Relaxed structures: Fd-3m ZnGa2O4(100) on Fm-3m LaP(100)

1 cell of ZnGa2O4(100) on 2 of LaP(100), with [01-1] along [001]; the film is strained by +2.8% and +2.8% in the plane and −3.3% along its normal. The learned potential PET-MAD placed the film on the substrate, for up to three pairs of terminations. DFT then relaxed up to 6 Å on each side of the interface, with the rest of the substrate held and the rest of the film rigid, and the same atoms of each slab alone.

The strained slab of Fd-3m ZnGa2O4(100) alone (18 Ga, 36 O and 9 Zn atoms), relaxed in r2SCAN+rVV10:
63
Lattice="4.2778 4.2778 0 -4.2778 4.2778 0 0 0 32" pbc="T T F"
O -0.375 5.276 6.656
O 0.515 0.566 6.984
Ga -2.027 5.028 7.09
Zn 0.664 5.834 8.098
Ga -0.009 0.88 8.773
O 0.214 2.823 8.938
O 2.22 4.993 8.947
O -2.122 5.292 9.01
O -0.202 7.355 9.045
Ga 2.076 2.958 9.184
Zn -0.944 4.009 9.992
O -0.101 0.759 10.848
O -2.216 2.905 11.024
O 2.285 3.173 11.046
Ga 2.201 5.188 10.979
O 0.186 5.287 11.033
Ga 0.044 7.33 10.979
Zn 1.064 1.915 11.982
O 2.068 5.293 12.928
O 0.159 7.191 12.93
Ga -2.095 3.034 12.986
O -0.069 3.154 13.043
O -1.979 5.053 13.041
Ga 0.044 5.172 12.986
Zn 3.252 4.104 13.991
O -1.973 3.149 14.942
O -0.075 5.057 14.941
Ga 0.046 3.033 14.998
Ga -2.094 5.172 14.996
O 0.165 1.01 15.053
O 2.064 2.919 15.054
Zn 1.113 6.243 16.002
Ga 0.044 0.894 17.008
O 0.159 2.914 16.952
Ga 2.183 3.034 17.009
O -2.21 5.293 16.951
O 2.299 5.053 17.064
O -0.069 7.432 17.066
Zn -1.025 4.104 18.013
O -0.075 0.779 18.963
O 2.304 3.149 18.964
Ga 2.184 5.172 19.019
Ga 0.046 7.311 19.02
O -2.213 2.919 19.076
O 0.165 5.287 19.076
Zn 1.063 2.015 20.018
Ga -2.072 3.037 21.022
O -1.952 5.077 20.959
Ga 0.063 5.153 21.029
O 2.055 5.294 20.979
O 0.159 7.169 20.971
O -0.087 3.181 21.154
Zn 3.155 4.016 22.007
Ga -2.167 5.283 22.824
O 0.164 0.921 22.986
O -2.043 3.283 22.954
O 1.971 2.868 23.078
O -0.132 5.135 23.067
Ga 0.026 3.076 23.232
Zn 0.738 6.674 23.919
Ga -0.107 0.809 24.903
O -0.323 2.542 25.019
O 0.189 7.723 25.358

The interface (18 Ga, 16 La, 36 O, 16 P and 9 Zn atoms), relaxed in r2SCAN+rVV10:
95
Lattice="4.2778 4.2778 0 -4.2778 4.2778 0 0 0 56" pbc="T T F"
P -0.001 0.009 7.244
P -0.001 4.287 7.244
La -2.137 2.151 7.295
La 2.141 2.151 7.295
La 0.003 0.008 10.239
P 2.133 2.144 10.206
La 0.003 4.286 10.239
P 2.133 6.421 10.206
P 0 0 13.219
La -2.139 2.139 13.219
La 2.139 2.139 13.219
P 0 4.278 13.219
La 0 0 16.244
P -2.139 2.139 16.244
P 2.139 2.139 16.244
La 0 4.278 16.244
P 0 0 19.268
La -2.139 2.139 19.268
La 2.139 2.139 19.268
P 0 4.278 19.268
La 0 0 22.293
P -2.139 2.139 22.293
P 2.139 2.139 22.293
La 0 4.278 22.293
P -0.026 0.041 25.332
La 2.128 2.153 25.323
P -0.004 4.276 25.282
La 2.11 6.426 25.27
P -2.072 6.373 28.237
La -0.033 4.261 28.304
P 1.986 6.531 28.315
La -0.014 0.088 28.422
O 0.945 4.199 30.409
Ga 2.098 5.62 30.456
O -0.363 1.125 30.561
Zn 0.631 2.575 31.336
O 1.583 6.023 32.295
O -0.691 3.835 32.519
O -2.474 5.701 32.496
Ga -0.44 5.816 32.536
O -0.308 7.703 32.481
Ga -2.714 3.713 32.59
Zn 2.79 4.714 33.374
O -0.364 1.669 34.501
O 1.538 3.586 34.497
Ga -0.496 3.674 34.465
O -2.513 3.833 34.489
O -0.588 5.683 34.459
Ga -2.612 5.861 34.472
Zn 0.571 6.903 35.499
O 1.534 1.682 36.414
O -0.375 3.581 36.416
Ga -0.49 1.562 36.472
Ga 1.649 3.701 36.473
O 3.675 3.822 36.529
O 1.765 5.721 36.528
Zn -1.559 4.771 37.477
O -0.609 1.447 38.427
O 1.77 3.817 38.428
O -2.747 3.586 38.54
Ga 1.65 5.84 38.483
O -0.369 5.955 38.54
Ga -0.488 7.978 38.484
Zn 0.579 2.632 39.488
O 1.534 5.96 40.437
O -0.375 7.859 40.438
Ga -2.629 3.701 40.495
Ga -0.49 5.84 40.494
O -0.603 3.822 40.552
O -2.513 5.721 40.55
Zn 2.718 4.771 41.499
O -0.609 5.724 42.449
Ga -0.488 3.7 42.506
O -2.507 3.817 42.45
Ga -2.628 5.84 42.505
O -0.369 1.677 42.562
O 1.53 3.586 42.562
Zn 0.581 6.908 43.463
Ga -0.488 1.561 44.52
O 1.53 1.679 44.471
O -0.373 3.579 44.473
Ga 1.653 3.703 44.513
O 3.673 3.815 44.514
O 1.767 5.721 44.515
Zn -1.607 4.721 45.518
Ga 1.619 5.878 46.434
Ga -0.448 7.948 46.435
O -0.637 1.414 46.498
O 1.831 3.881 46.466
O -2.811 3.514 46.592
O -0.367 5.96 46.68
Zn 0.591 2.641 47.619
Ga -1.244 5.079 48.378
O 1.729 1.789 48.794
O -0.237 3.79 48.797

The strained slab of Fd-3m ZnGa2O4(100) alone (18 Ga, 36 O and 9 Zn atoms), relaxed in r2SCAN+rVV10:
63
Lattice="4.2778 4.2778 0 -4.2778 4.2778 0 0 0 32" pbc="T T F"
O 0.993 4.136 6.721
O -0.371 1.38 6.821
Ga 2.33 5.112 7.134
Zn 0.528 2.679 7.785
O 1.543 6.008 8.81
O -0.346 7.772 8.914
Ga -2.723 3.724 9.046
O -0.709 3.876 9.012
O -2.498 5.731 8.97
Ga -0.458 5.859 9.023
Zn 2.762 4.741 9.953
Ga -2.639 5.88 10.945
O -0.386 1.702 11.005
O 1.512 3.608 11.003
Ga -0.523 3.715 10.957
O -2.542 3.854 10.962
O -0.619 5.728 10.952
Zn 0.557 6.928 11.992
O 1.516 1.704 12.91
O -0.393 3.603 12.911
Ga -0.508 1.583 12.967
Ga 1.631 3.723 12.968
O 3.656 3.843 13.024
O 1.747 5.742 13.023
Zn -1.578 4.793 13.972
O -0.627 1.468 14.922
O 1.752 3.838 14.923
O -2.766 3.608 15.035
Ga 1.632 5.861 14.978
O -0.387 5.976 15.035
Ga -0.506 8 14.979
Zn 0.56 2.654 15.983
O 1.516 5.982 16.932
O -0.393 7.88 16.933
Ga -2.647 3.723 16.99
O -0.621 3.843 17.047
O -2.531 5.742 17.045
Ga -0.508 5.861 16.989
Zn 2.7 4.793 17.994
O -2.526 3.838 18.945
O -0.627 5.746 18.944
Ga -0.506 3.722 19.001
Ga -2.646 5.861 19
O -0.387 1.698 19.057
O 1.512 3.608 19.058
Zn 0.563 6.929 19.958
Ga -0.506 1.583 21.015
O 1.512 1.7 20.966
O -0.391 3.601 20.968
Ga 1.635 3.725 21.008
O 3.654 3.836 21.009
O 1.749 5.743 21.01
Zn -1.626 4.743 22.013
Ga 1.601 5.899 22.929
Ga -0.467 7.97 22.93
O -0.655 1.435 22.993
O 1.813 3.902 22.961
O -2.829 3.536 23.087
O -0.385 5.982 23.175
Zn 0.573 2.662 24.114
Ga -1.262 5.1 24.873
O 1.711 1.811 25.289
O -0.255 3.811 25.293
